Relaxed structures: I4/mmm Ba2ZrO4(001) on P-4m2 InGaSb2(001) [zincblende (100)]

5 cells of Ba2ZrO4(001) on 4 of InGaSb2(001), with [120] along [010]; the film is strained by −4.9% and −4.9% in the plane and +3.9% along its normal. The learned potential PET-MAD placed the film on the substrate, for up to three pairs of terminations. DFT then relaxed up to 6 Å on each side of the interface, with the rest of the substrate held and the rest of the film rigid, and the same atoms of each slab alone.

The interface (30 Ba, 16 Ga, 16 In, 60 O, 32 Sb and 15 Zr atoms), relaxed in r2SCAN+rVV10:
169
Lattice="0 8.8893 0 -8.8893 0 0 0 0 57.6" pbc="T T F"
Sb -2.221 0.282 6.589
Ga -6.665 2.224 6.577
Sb -2.216 4.168 6.585
Sb -6.666 4.727 6.589
Ga -2.22 6.669 6.577
Sb -6.661 8.612 6.585
In -8.887 0.003 8.371
In -4.445 0.004 8.374
In -4.442 4.448 8.371
In 0 4.449 8.374
Sb -8.884 2.225 10.105
Sb -4.45 2.226 10.106
Sb -4.439 6.67 10.105
Sb -0.005 6.671 10.106
Ga -6.667 2.222 11.573
Ga -2.222 2.222 11.573
Ga -6.667 6.667 11.573
Ga -2.222 6.667 11.573
Sb -6.667 0 13.06
Sb -2.222 0 13.06
Sb -6.667 4.445 13.06
Sb -2.222 4.445 13.06
In -4.445 0 14.768
In 0 0 14.768
In -4.445 4.445 14.768
In 0 4.445 14.768
Sb -4.445 2.222 16.475
Sb 0 2.222 16.475
Sb -4.445 6.667 16.475
Sb 0 6.667 16.475
Ga -6.667 2.222 17.962
Ga -2.222 2.222 17.962
Ga -6.667 6.667 17.962
Ga -2.222 6.667 17.962
Sb -6.667 0 19.448
Sb -2.222 0 19.448
Sb -6.667 4.445 19.448
Sb -2.222 4.445 19.448
In -4.445 0 21.156
In 0 0 21.156
In -4.445 4.445 21.156
In 0 4.445 21.156
Sb -4.445 2.222 22.863
Sb 0 2.222 22.863
Sb -4.445 6.667 22.863
Sb 0 6.667 22.863
Ga -6.667 2.222 24.35
Ga -2.222 2.222 24.35
Ga -6.667 6.667 24.35
Ga -2.222 6.667 24.35
Sb -2.206 0.01 25.841
Sb -2.247 4.433 25.845
Sb -6.671 4.452 25.825
Sb -6.668 8.883 25.824
In -8.885 4.475 27.532
In -4.455 8.859 27.529
In -4.484 4.553 27.566
In -8.859 8.781 27.563
Ga -2.218 2.193 29.086
Sb -8.588 2.204 29.316
Sb -4.737 2.24 29.307
Sb -0.307 6.616 29.335
Sb -4.183 6.719 29.331
Ga -6.696 6.782 30.214
O -6.73 6.93 32.022
Ba -5.888 0.681 32.766
Ba -2.377 2.463 32.754
Ba -7.727 4.218 32.759
Ba -4.111 5.999 32.819
Ba -0.603 7.794 32.753
O -8.646 1.68 32.899
O -5.011 3.266 32.893
O -1.562 5.019 32.889
O -3.149 8.751 32.893
O -8.53 6.054 34.635
O -7.659 8.619 34.638
O -5.973 5.175 34.712
O -5.083 7.757 34.719
Zr -8.574 1.528 34.937
Zr -5.041 3.377 34.938
Zr -1.431 5.122 34.938
Zr -3.275 8.677 34.939
O -4.143 1.584 35.108
O -6.792 2.424 35.124
O -0.535 3.342 35.145
O -3.241 4.253 35.111
O -2.356 6.898 35.069
O -1.475 0.66 35.155
Zr -6.82 6.906 35.217
Ba -5.87 0.778 37.132
Ba -2.359 2.459 37.058
Ba -7.728 4.121 37.135
Ba -4.039 5.972 37.121
Ba -0.693 7.833 37.14
O -8.514 1.453 37.22
O -5.076 3.446 37.212
O -1.373 5.187 37.2
O -6.835 6.907 37.201
O -3.349 8.615 37.208
O -5.92 0.676 39.819
O -2.364 2.454 39.819
O -7.697 4.231 39.819
O -4.142 6.009 39.819
O -0.586 7.787 39.819
Ba -8.584 1.565 39.9
Ba -5.029 3.343 39.9
Ba -1.473 5.121 39.9
Ba -6.806 6.899 39.9
Ba -3.251 8.677 39.9
Zr -5.919 0.676 41.995
O -1.477 0.675 41.993
O -4.139 1.559 41.999
O -6.81 2.453 41.993
Zr -2.363 2.454 41.995
O -0.583 3.337 41.999
Zr -7.697 4.232 41.995
O -3.255 4.231 41.993
O -5.917 5.115 41.999
O -8.588 6.009 41.993
Zr -4.141 6.01 41.995
O -2.361 6.893 41.999
O -5.032 7.787 41.993
Zr -0.585 7.788 41.995
O -7.694 8.671 41.999
Ba -8.585 1.566 44.09
Ba -5.029 3.344 44.09
Ba -1.473 5.121 44.09
Ba -6.807 6.899 44.09
Ba -3.251 8.677 44.09
O -5.919 0.677 44.174
O -2.364 2.454 44.174
O -7.697 4.232 44.174
O -4.141 6.01 44.174
O -0.586 7.788 44.174
O -8.587 1.57 46.771
O -5.031 3.348 46.771
O -1.475 5.126 46.771
O -6.809 6.904 46.771
O -3.253 8.681 46.771
Ba -5.92 0.677 46.858
Ba -2.364 2.455 46.858
Ba -7.698 4.232 46.858
Ba -4.142 6.01 46.858
Ba -0.586 7.788 46.858
O -1.477 0.671 48.976
Zr -8.588 1.566 48.965
O -4.167 1.554 48.959
O -6.811 2.449 48.976
Zr -5.032 3.344 48.965
O -0.611 3.332 48.959
O -3.255 4.226 48.976
O -5.944 5.11 48.959
Zr -1.476 5.122 48.965
O -8.588 6.004 48.976
Zr -6.81 6.899 48.965
O -2.389 6.888 48.959
O -5.033 7.782 48.976
O -7.722 8.666 48.959
Zr -3.254 8.677 48.965
Ba -5.915 0.679 51.043
Ba -2.36 2.457 51.043
Ba -7.693 4.235 51.043
Ba -4.137 6.013 51.043
Ba -0.582 7.791 51.043
O -8.587 1.566 51.093
O -5.031 3.344 51.093
O -1.476 5.122 51.093
O -6.809 6.9 51.093
O -3.253 8.678 51.093

The strained slab of I4/mmm Ba2ZrO4(001) alone (30 Ba, 60 O and 15 Zr atoms), relaxed in r2SCAN+rVV10:
105
Lattice="0 8.8893 0 -8.8893 0 0 0 0 32" pbc="T T F"
Ba -5.901 0.651 6.906
O -8.601 1.568 6.903
Ba -2.389 2.493 6.908
O -5.09 3.296 6.894
Ba -7.676 4.254 6.908
O -1.443 5.091 6.895
O -6.854 6.921 6.893
Ba -0.615 7.763 6.903
O -3.217 8.71 6.897
Ba -4.15 6.014 6.981
O -1.306 0.353 9.033
Zr -8.596 1.561 9.009
O -4.16 1.558 9.034
O -6.984 2.745 9.043
O -0.892 3.176 9.038
Zr -5.07 3.344 9.022
O -3.323 4.277 8.953
Zr -1.485 5.091 9.026
O -5.882 5.18 9.008
O -8.607 6.032 9.026
O -2.455 6.82 9.021
Zr -6.814 6.933 9.022
O -4.968 7.717 8.972
Zr -3.228 8.674 9.021
O -7.391 8.852 9.022
Ba -4.151 6.012 11.107
Ba -5.915 0.683 11.156
O -8.6 1.56 11.222
Ba -2.387 2.45 11.159
O -5.053 3.342 11.215
Ba -7.707 4.246 11.152
O -1.484 5.092 11.213
O -6.825 6.926 11.212
Ba -0.593 7.773 11.16
O -3.248 8.687 11.215
O -5.93 0.675 13.833
O -2.374 2.453 13.833
O -7.708 4.23 13.833
O -4.152 6.008 13.833
O -0.596 7.786 13.833
Ba -8.595 1.564 13.914
Ba -5.039 3.342 13.914
Ba -1.483 5.12 13.914
Ba -6.817 6.898 13.914
Ba -3.261 8.676 13.914
Zr -5.929 0.675 16.009
O -1.487 0.674 16.007
O -4.149 1.558 16.014
O -6.821 2.452 16.007
Zr -2.374 2.453 16.009
O -0.593 3.336 16.014
Zr -7.707 4.231 16.009
O -3.265 4.23 16.007
O -5.927 5.114 16.014
O -8.598 6.008 16.007
Zr -4.152 6.009 16.009
O -2.371 6.892 16.014
O -5.043 7.785 16.007
Zr -0.596 7.787 16.009
O -7.705 8.67 16.014
Ba -8.595 1.565 18.104
Ba -5.039 3.342 18.104
Ba -1.484 5.12 18.104
Ba -6.817 6.898 18.104
Ba -3.261 8.676 18.104
O -5.93 0.676 18.188
O -2.374 2.453 18.188
O -7.708 4.231 18.188
O -4.152 6.009 18.188
O -0.596 7.787 18.188
O -8.597 1.569 20.785
O -5.041 3.347 20.785
O -1.486 5.125 20.785
O -6.819 6.903 20.785
O -3.263 8.681 20.785
Ba -5.93 0.676 20.872
Ba -2.374 2.454 20.872
Ba -7.708 4.231 20.872
Ba -4.152 6.009 20.872
Ba -0.597 7.787 20.872
O -1.488 0.67 22.99
Zr -8.598 1.565 22.979
O -4.177 1.553 22.973
O -6.821 2.447 22.99
Zr -5.043 3.343 22.979
O -0.621 3.331 22.973
O -3.265 4.225 22.99
O -5.955 5.109 22.973
Zr -1.487 5.121 22.979
O -8.599 6.003 22.99
Zr -6.82 6.899 22.979
O -2.399 6.887 22.973
O -5.043 7.781 22.99
O -7.733 8.665 22.973
Zr -3.265 8.676 22.979
Ba -5.926 0.678 25.057
O -8.598 1.565 25.107
Ba -2.37 2.456 25.057
O -5.042 3.343 25.107
Ba -7.704 4.234 25.057
O -1.486 5.121 25.107
Ba -4.148 6.012 25.057
O -6.82 6.899 25.107
Ba -0.592 7.79 25.057
O -3.264 8.677 25.107

The interface (30 Ba, 16 Ga, 16 In, 60 O, 32 Sb and 15 Zr atoms), relaxed in r2SCAN+rVV10:
169
Lattice="0 8.8893 0 -8.8893 0 0 0 0 57.6" pbc="T T F"
In -0.002 0.01 6.769
In -4.447 4.455 6.769
Sb -4.446 1.781 6.918
Sb -0.004 2.684 6.92
Sb -0.002 6.226 6.918
Sb -4.448 7.129 6.92
Ga -6.671 2.226 8.463
Ga -2.228 2.229 8.464
Ga -6.673 6.673 8.464
Ga -2.226 6.671 8.463
Sb -6.689 0.006 9.992
Sb -2.2 0.004 9.991
Sb -6.644 4.449 9.991
Sb -2.244 4.451 9.992
In -4.445 0 11.689
In 0 0 11.689
In -4.445 4.445 11.689
In 0 4.445 11.689
Sb -4.445 2.222 13.397
Sb 0 2.222 13.397
Sb -4.445 6.667 13.397
Sb 0 6.667 13.397
Ga -6.667 2.222 14.883
Ga -2.222 2.222 14.883
Ga -6.667 6.667 14.883
Ga -2.222 6.667 14.883
Sb -6.667 0 16.37
Sb -2.222 0 16.37
Sb -6.667 4.445 16.37
Sb -2.222 4.445 16.37
In -4.445 0 18.078
In 0 0 18.078
In -4.445 4.445 18.078
In 0 4.445 18.078
Sb -4.445 2.222 19.785
Sb 0 2.222 19.785
Sb -4.445 6.667 19.785
Sb 0 6.667 19.785
Ga -6.667 2.222 21.272
Ga -2.222 2.222 21.272
Ga -6.667 6.667 21.272
Ga -2.222 6.667 21.272
Sb -6.667 0 22.758
Sb -2.222 0 22.758
Sb -6.667 4.445 22.758
Sb -2.222 4.445 22.758
In -4.445 0 24.466
In 0 0 24.466
In -4.445 4.445 24.466
In 0 4.445 24.466
Sb -8.848 6.647 26.098
Sb -4.312 6.682 26.096
Sb -0.09 2.241 26.233
Sb -4.431 2.21 26.267
Ga -6.563 6.507 27.448
Ga -2.13 6.772 27.638
Ga -6.739 2.183 27.691
Ga -2.242 2.364 27.908
Sb -6.198 4.418 29.119
Sb -7.069 8.592 29.087
Sb -1.914 8.885 29.319
Sb -2.323 4.803 29.423
In -8.486 5.772 30.118
In -4.502 7.957 30.057
O -4.585 7.664 32.152
O -8.304 5.98 32.264
Ba -3.743 1.466 32.529
Ba -0.168 3.264 32.494
Ba -5.474 5.022 32.541
Ba -1.99 6.833 32.625
Ba -7.331 8.608 32.587
O -6.396 2.358 32.673
O -1.055 0.817 32.768
O -2.848 3.889 32.77
O -6.393 6.815 34.365
O -5.546 0.538 34.634
O -7.244 4.191 34.621
O -3.741 5.933 34.617
O -2.914 8.59 34.648
Zr -6.402 2.365 34.695
O -1.016 5.028 34.681
O -0.176 7.711 34.705
Zr -1.099 0.623 34.764
Zr -2.831 4.122 34.76
Zr -8.143 5.946 34.862
Zr -4.669 7.674 34.933
O -8.198 1.52 35.003
O -4.616 3.221 35.015
O -1.967 2.369 35.193
Ba -3.739 1.511 36.926
Ba -0.177 3.244 36.908
Ba -5.474 4.91 36.931
O -8.095 5.958 36.905
Ba -1.94 6.806 36.894
O -4.696 7.651 36.948
Ba -7.364 8.703 36.931
O -6.408 2.363 37.048
O -1.094 0.442 37.067
O -2.844 4.311 37.061
O -3.739 1.478 39.624
O -0.183 3.256 39.624
O -5.517 5.034 39.624
O -1.961 6.812 39.624
O -7.295 8.589 39.624
Ba -1.07 0.59 39.704
Ba -6.404 2.368 39.704
Ba -2.848 4.146 39.704
Ba -8.181 5.923 39.704
Ba -4.626 7.701 39.704
O -5.514 0.584 41.804
O -8.185 1.477 41.797
Zr -3.738 1.478 41.799
O -1.958 2.361 41.804
O -4.63 3.255 41.797
Zr -0.183 3.256 41.799
O -7.292 4.139 41.804
Zr -5.516 5.034 41.799
O -1.074 5.033 41.797
O -3.736 5.917 41.804
O -6.407 6.811 41.797
Zr -1.96 6.812 41.799
O -0.18 7.695 41.804
Zr -7.294 8.59 41.799
O -2.852 8.589 41.797
Ba -1.07 0.59 43.894
Ba -6.404 2.368 43.894
Ba -2.848 4.146 43.894
Ba -8.182 5.924 43.894
Ba -4.626 7.702 43.894
O -3.739 1.479 43.978
O -0.183 3.257 43.978
O -5.516 5.035 43.978
O -1.961 6.812 43.978
O -7.294 8.59 43.978
O -1.072 0.595 46.575
O -6.406 2.372 46.575
O -2.85 4.15 46.575
O -8.184 5.928 46.575
O -4.628 7.706 46.575
Ba -3.739 1.479 46.662
Ba -0.183 3.257 46.662
Ba -5.517 5.035 46.662
Ba -1.961 6.813 46.662
Ba -7.295 8.591 46.662
O -5.542 0.579 48.763
Zr -1.074 0.59 48.77
O -8.186 1.473 48.78
Zr -6.407 2.368 48.77
O -1.986 2.357 48.763
O -4.63 3.251 48.78
O -7.319 4.134 48.763
Zr -2.851 4.146 48.77
O -1.074 5.029 48.78
Zr -8.185 5.924 48.77
O -3.764 5.912 48.763
O -6.408 6.807 48.78
Zr -4.629 7.702 48.77
O -0.208 7.69 48.763
O -2.852 8.585 48.78
Ba -3.735 1.481 50.847
Ba -0.179 3.259 50.847
Ba -5.513 5.037 50.847
Ba -1.957 6.815 50.847
Ba -7.29 8.593 50.847
O -1.073 0.591 50.897
O -6.406 2.369 50.897
O -2.851 4.147 50.897
O -8.184 5.925 50.897
O -4.628 7.702 50.897
